Relaxed surfaces of Mg38S6TeSe31 (P-6)

Miller indices refer to the conventional cell with roughly a = 16.7 Å, c = 6.4 Å. A slab's termination, or an adsorbate's site, needn't be the most stable one. Unless it was free, the lattice is the bulk crystal's, which may come from another functional.

A (11-20) slab (76 Mg, 12 S, 62 Se and 2 Te atoms), relaxed in r2SCAN with the first 88 atoms held:
152
Lattice="6.3841 0 0 0 28.8959 0 0 0 32.2259" pbc="T T F"
Te 0 4.816 11.475
Mg 1.597 14.448 11.475
Mg 4.787 14.448 11.475
Se 3.192 24.08 11.475
Se 0 8.719 11.915
Mg 1.595 18.129 11.902
Mg 4.789 18.129 11.902
Se 3.192 27.878 11.921
S 0 12.5 12.329
Se 3.192 2.748 12.366
Mg 1.598 22.026 12.351
Mg 4.786 22.026 12.351
S 0 16.161 12.736
Se 3.192 6.621 12.821
Mg 1.598 25.865 12.817
Mg 4.786 25.865 12.817
Mg 1.59 0.759 13.243
Mg 4.794 0.759 13.243
Se 3.192 10.465 13.207
Se 0 19.976 13.219
S 3.192 14.2 13.593
Se 0 23.834 13.67
Mg 1.625 4.519 13.796
Mg 4.759 4.519 13.796
Mg 1.59 8.376 14.105
Mg 4.794 8.376 14.105
Se 3.192 17.939 14.059
Se 0 27.642 14.158
Mg 1.595 12.238 14.45
Mg 4.789 12.238 14.45
Se 3.192 21.795 14.542
Se 0 2.483 14.636
Mg 1.591 15.912 14.84
Mg 4.793 15.912 14.84
Se 0 6.33 15.038
Se 3.192 25.634 15.03
Se 0 10.174 15.391
Mg 1.59 19.762 15.419
Mg 4.794 19.762 15.419
Se 3.192 0.492 15.502
Se 0 13.943 15.789
Mg 1.599 23.6 15.852
Mg 4.785 23.6 15.852
Se 3.192 4.26 15.954
Se 0 17.693 16.217
Se 3.192 8.119 16.305
Mg 1.595 27.425 16.416
Mg 4.789 27.425 16.416
Se 3.192 11.933 16.694
Se 0 21.592 16.724
Mg 1.591 2.181 16.866
Mg 4.793 2.181 16.866
Se 3.192 15.664 17.096
Mg 1.599 6.082 17.213
Mg 4.785 6.082 17.213
Se 0 25.413 17.222
Mg 1.598 9.901 17.6
Mg 4.786 9.901 17.6
Se 3.192 19.526 17.581
S 0 0.235 17.703
Mg 1.599 13.662 18.045
Mg 4.785 13.662 18.045
Se 0 3.989 18.098
Se 3.192 23.42 18.06
Mg 1.625 17.402 18.4
Mg 4.759 17.402 18.4
Se 0 7.854 18.506
S 3.192 27.186 18.544
Se 0 11.656 18.933
Mg 1.625 21.422 18.913
Mg 4.759 21.422 18.913
S 3.192 1.958 18.972
Se 0 15.422 19.347
Se 3.192 5.776 19.385
Mg 1.591 25.25 19.403
Mg 4.793 25.25 19.403
Mg 1.597 0 19.817
Mg 4.787 0 19.817
Se 3.192 9.632 19.817
Te 0 19.264 19.817
Mg 1.595 3.681 20.243
Mg 4.789 3.681 20.243
Se 3.192 13.43 20.263
Se 0 23.167 20.257
Mg 1.598 7.578 20.692
Mg 4.786 7.578 20.692
Se 3.192 17.196 20.708
S 0 26.948 20.671
Se 3.192 14.811 7.171
Se 3.192 18.676 7.54
Se 3.192 22.519 7.901
Se 3.192 26.344 8.301
Mg 1.602 13.196 8.435
Mg 4.782 13.196 8.435
Se 0 11.221 8.635
Mg 1.763 16.732 8.595
Mg 4.621 16.732 8.595
Se 3.192 1.238 8.711
Mg 1.76 20.529 8.901
Mg 4.624 20.529 8.901
Se 3.192 5.096 9.23
S 0 14.931 9.341
Mg 1.751 24.333 9.268
Mg 4.633 24.333 9.268
Se 3.192 8.943 9.619
Se 0 18.503 9.621
Mg 1.747 28.115 9.696
Mg 4.637 28.115 9.696
Se 0 22.303 10.007
Mg 1.774 2.988 10.099
Mg 4.61 2.988 10.099
S 3.192 12.764 10.31
Se 0 26.104 10.434
Mg 1.767 6.961 10.607
Mg 4.617 6.961 10.607
S 3.192 16.426 10.708
Se 0 0.982 10.851
Mg 1.601 10.66 10.912
Mg 4.783 10.66 10.912
Se 3.192 20.212 11.126
S 0 1.721 20.995
Mg 1.594 11.526 21.324
Mg 4.79 11.526 21.324
Se 3.192 21.077 21.377
Se 0 5.502 21.476
Mg 1.454 15.226 21.529
Mg 4.93 15.226 21.529
Se 3.192 24.915 21.68
Se 0 9.35 21.919
S 3.192 28.621 22.037
Mg 1.461 19.008 22.165
Mg 4.923 19.008 22.165
Se 3.192 3.386 22.529
Mg 1.432 22.823 22.477
Mg 4.953 22.823 22.477
Se 0 13.236 22.556
Mg 1.442 26.662 22.758
Mg 4.942 26.662 22.758
Se 3.192 7.044 22.937
Se 0 16.965 23.011
Mg 1.443 1.428 23.12
Mg 4.941 1.428 23.12
Se 0 20.809 23.497
Mg 1.422 5.195 23.692
Mg 4.962 5.195 23.692
Se 3.192 10.856 23.651
Se 0 24.646 23.786
Mg 1.588 8.873 23.905
Mg 4.796 8.873 23.905
Se 0 28.397 24.165
Se 0 3.231 24.624
Se 0 7.192 25.111

A (12-30) slab (76 Mg, 12 S, 62 Se and 2 Te atoms), relaxed in r2SCAN with the first 63 atoms held:
152
Lattice="6.3841 0 0 0 44.1392 0 0 0 26.7733" pbc="T T F"
Se 3.192 27.42 11.197
Mg 1.598 40.832 11.234
Mg 4.786 40.832 11.234
Se 0 10.222 11.335
Se 3.192 23.558 11.443
Te 0 6.306 11.641
Mg 1.599 37.008 11.575
Mg 4.785 37.008 11.575
Se 3.192 19.681 11.698
Se 0 2.444 11.906
S 3.192 15.921 11.947
Mg 1.591 33.113 11.972
Mg 4.793 33.113 11.972
Mg 1.595 29.441 12.22
Mg 4.789 29.441 12.22
Se 0 42.807 12.211
Se 3.192 12.18 12.274
Mg 1.599 25.578 12.388
Mg 4.785 25.578 12.388
Se 0 38.993 12.51
Se 3.192 8.332 12.621
Mg 1.59 21.727 12.689
Mg 4.794 21.727 12.689
Mg 1.591 17.838 12.848
Mg 4.793 17.838 12.848
Se 0 35.12 12.839
Se 3.192 4.444 12.906
Se 3.192 0.661 13.181
Mg 1.595 14.156 13.159
Mg 4.789 14.156 13.159
S 0 31.359 13.161
Se 0 27.617 13.392
Se 3.192 40.986 13.461
Mg 1.59 10.298 13.551
Mg 4.794 10.298 13.551
Se 0 23.771 13.625
Se 3.192 37.119 13.766
Se 0 19.847 13.863
Mg 1.625 6.453 13.976
Mg 4.759 6.453 13.976
Mg 1.59 2.655 14.144
Mg 4.794 2.655 14.144
S 3.192 33.291 14.082
Se 0 16.083 14.153
S 3.192 29.608 14.354
Mg 1.598 42.993 14.441
Mg 4.786 42.993 14.441
Se 0 12.307 14.473
Se 3.192 25.819 14.591
Mg 1.598 39.135 14.709
Mg 4.786 39.135 14.709
Se 0 8.466 14.853
Se 3.192 21.905 14.857
Mg 1.595 35.223 15.005
Mg 4.789 35.223 15.005
Se 3.192 18.02 15.11
Se 0 4.612 15.185
Mg 1.597 31.528 15.282
Mg 4.787 31.528 15.282
Se 0 0.852 15.422
Se 3.192 14.281 15.42
Mg 1.591 27.869 15.564
Mg 4.793 27.869 15.564
Se 3.192 36.758 7.178
Se 3.192 32.821 7.41
Se 3.192 29.011 7.672
Se 3.192 25.172 7.932
Se 3.192 21.296 8.196
Mg 1.598 38.396 8.414
Mg 4.786 38.396 8.414
Mg 1.76 34.69 8.529
Mg 4.624 34.69 8.529
S 3.192 17.529 8.676
Mg 1.745 30.943 8.743
Mg 4.639 30.943 8.743
Se 0 40.347 8.783
S 3.192 13.867 8.963
Mg 1.749 27.158 8.983
Mg 4.635 27.158 8.983
Se 3.192 10.093 9.075
Mg 1.754 23.309 9.222
Mg 4.63 23.309 9.222
Se 3.192 6.187 9.402
Se 0 36.543 9.352
Mg 1.751 19.442 9.509
Mg 4.633 19.442 9.509
Se 0 32.892 9.564
Se 3.192 2.28 9.652
Se 0 29.179 9.809
Mg 1.759 15.783 9.852
Mg 4.625 15.783 9.852
Se 0 25.354 10.037
Se 3.192 42.617 9.996
Mg 1.741 12.135 10.1
Mg 4.643 12.135 10.1
Se 0 21.488 10.302
Mg 1.765 8.275 10.38
Mg 4.619 8.275 10.38
Se 3.192 38.782 10.434
S 0 17.67 10.562
Mg 1.768 4.254 10.66
Mg 4.617 4.254 10.66
S 0 13.997 10.84
Se 3.192 34.949 10.759
Mg 1.736 0.451 10.999
Mg 4.648 0.451 10.999
Se 3.192 31.197 11.022
Se 0 41.133 15.594
Mg 1.463 24.074 15.803
Mg 4.921 24.074 15.803
Se 3.192 10.476 15.943
Se 0 37.27 15.859
Mg 1.474 20.006 16.028
Mg 4.91 20.006 16.028
S 0 33.477 16.116
Se 3.192 6.635 16.293
Mg 1.459 16.218 16.352
Mg 4.925 16.218 16.352
S 0 29.846 16.354
Se 3.192 2.83 16.609
Mg 1.446 12.427 16.68
Mg 4.938 12.427 16.68
Se 0 26.069 16.787
Se 3.192 43.159 16.812
Mg 1.439 8.622 17.073
Mg 4.945 8.622 17.073
Se 3.192 39.323 17.066
Se 3.192 35.51 17.294
Mg 1.425 4.743 17.422
Mg 4.959 4.743 17.422
Se 0 18.2 17.354
Te 0 22.13 17.36
S 3.192 31.934 17.418
Mg 1.428 1.051 17.659
Mg 4.956 1.051 17.659
Se 0 14.425 17.686
Mg 1.439 41.349 17.846
Mg 4.945 41.349 17.846
Se 3.192 28.223 17.939
Se 0 10.629 18.056
Mg 1.432 37.529 18.093
Mg 4.952 37.529 18.093
Mg 1.43 33.716 18.244
Mg 4.954 33.716 18.244
Mg 1.594 30.165 18.275
Mg 4.79 30.165 18.275
Se 0 6.769 18.404
S 0 2.957 18.545
Se 0 43.32 18.927
Se 0 39.483 19.154
Se 0 35.609 19.377
Se 0 31.728 19.587

A (21-30) slab (76 Mg, 12 S, 62 Se and 2 Te atoms), relaxed in r2SCAN with the first 74 atoms held:
152
Lattice="6.3841 0 0 0 44.1392 0 0 0 28.0663" pbc="T T F"
Se 3.192 10.313 11.449
Se 0 36.336 11.502
Se 3.192 0.132 11.593
Mg 1.625 18.187 11.707
Mg 4.759 18.187 11.707
S 0 26.301 11.775
Mg 1.599 8.16 11.871
Mg 4.785 8.16 11.871
Se 3.192 34.129 11.973
Se 0 16.029 12.147
Mg 1.599 42.126 12.146
Mg 4.785 42.126 12.146
Se 0 6.023 12.348
Se 3.192 24.136 12.252
Mg 1.595 31.909 12.419
Mg 4.789 31.909 12.419
Se 3.192 13.91 12.621
Se 0 39.988 12.639
Mg 1.59 21.915 12.74
Mg 4.794 21.915 12.74
Se 3.192 3.833 12.799
S 0 29.819 12.866
Mg 1.595 11.809 13.148
Mg 4.789 11.809 13.148
Se 3.192 37.834 13.125
Mg 1.625 1.593 13.202
Mg 4.759 1.593 13.202
Se 0 19.73 13.269
S 3.192 27.732 13.338
Se 0 9.681 13.559
Mg 1.598 35.651 13.596
Mg 4.786 35.651 13.596
Se 3.192 17.524 13.777
Mg 1.595 25.643 13.808
Mg 4.789 25.643 13.808
Se 0 43.608 13.758
Se 3.192 7.566 14.005
Se 0 33.474 14.061
Mg 1.591 15.311 14.28
Mg 4.793 15.311 14.28
Se 0 23.439 14.342
Se 3.192 41.479 14.281
Mg 1.625 5.443 14.466
Mg 4.759 5.443 14.466
Se 3.192 31.315 14.502
S 0 13.241 14.734
Mg 1.598 39.333 14.78
Mg 4.786 39.333 14.78
Te 0 3.153 14.945
Se 3.192 21.248 14.851
Mg 1.591 29.177 14.885
Mg 4.793 29.177 14.885
S 3.192 11.172 15.192
Se 0 37.177 15.234
Se 3.192 0.954 15.429
Mg 1.599 19.076 15.358
Mg 4.785 19.076 15.358
Se 0 27.064 15.446
Mg 1.591 9.109 15.67
Mg 4.793 9.109 15.67
Se 3.192 35.01 15.704
Se 0 16.853 15.831
Mg 1.59 42.974 15.915
Mg 4.794 42.974 15.915
Se 3.192 24.92 15.954
Se 0 6.903 16.115
Mg 1.59 32.848 16.182
Mg 4.794 32.848 16.182
S 3.192 14.693 16.306
Se 0 40.824 16.432
Mg 1.598 22.753 16.46
Mg 4.786 22.753 16.46
Se 3.192 4.671 16.607
Se 0 30.666 16.574
Se 3.192 29.521 7.171
Se 3.192 9.309 7.63
Se 0 25.726 7.924
Mg 1.597 27.735 8.131
Mg 4.787 27.735 8.131
Se 3.192 33.25 8.246
Se 0 5.457 8.383
Se 3.192 23.137 8.429
Mg 1.593 7.444 8.478
Mg 4.791 7.444 8.478
Se 3.192 13.135 8.734
Mg 1.763 31.159 8.94
Mg 4.621 31.159 8.94
Te 0 19.057 9.025
Mg 1.619 21.254 9.314
Mg 4.765 21.254 9.314
Se 3.192 36.989 9.332
Mg 1.753 11.075 9.363
Mg 4.631 11.075 9.363
S 0 29.229 9.353
Se 0 9.058 9.797
S 3.192 26.898 9.865
Mg 1.751 34.868 9.923
Mg 4.633 34.868 9.923
Se 3.192 16.744 9.992
Mg 1.616 24.786 10.001
Mg 4.768 24.786 10.001
Se 0 32.697 10.25
Se 3.192 6.519 10.323
Mg 1.736 14.664 10.506
Mg 4.648 14.664 10.506
Se 3.192 40.658 10.486
Se 0 22.768 10.685
Mg 1.461 4.432 10.812
Mg 4.923 4.432 10.812
Se 0 12.567 10.827
Se 0 2.374 10.984
S 3.192 30.42 10.956
Mg 1.747 38.527 11.066
Mg 4.637 38.527 11.066
Se 3.192 20.405 11.245
Mg 1.576 28.331 11.428
Mg 4.808 28.331 11.428
Mg 1.606 12.631 16.656
Mg 4.778 12.631 16.656
Se 0 20.671 16.97
Mg 1.464 2.385 17.142
Mg 4.92 2.385 17.142
S 0 10.593 17.124
Se 3.192 28.301 17.076
Mg 1.588 36.444 17.125
Mg 4.796 36.444 17.125
Se 3.192 38.42 17.177
Se 3.192 18.301 17.545
Mg 1.437 26.334 17.552
Mg 4.947 26.334 17.552
Se 0 0.272 17.655
Se 3.192 8.322 17.822
Mg 1.745 16.203 17.772
Mg 4.639 16.203 17.772
Se 0 34.507 17.889
Mg 1.443 6.106 18.157
Mg 4.941 6.106 18.157
S 0 14.184 18.196
Se 0 24.278 18.185
Mg 1.608 29.886 18.415
Mg 4.776 29.886 18.415
Se 3.192 31.906 18.438
S 3.192 11.794 18.704
Se 0 3.999 18.815
Mg 1.431 9.848 19.145
Mg 4.953 9.848 19.145
Se 0 28.059 19.322
Se 0 7.758 19.828
Mg 1.599 13.319 19.919
Mg 4.785 13.319 19.919
Se 3.192 15.314 20.092
Se 0 11.519 20.871
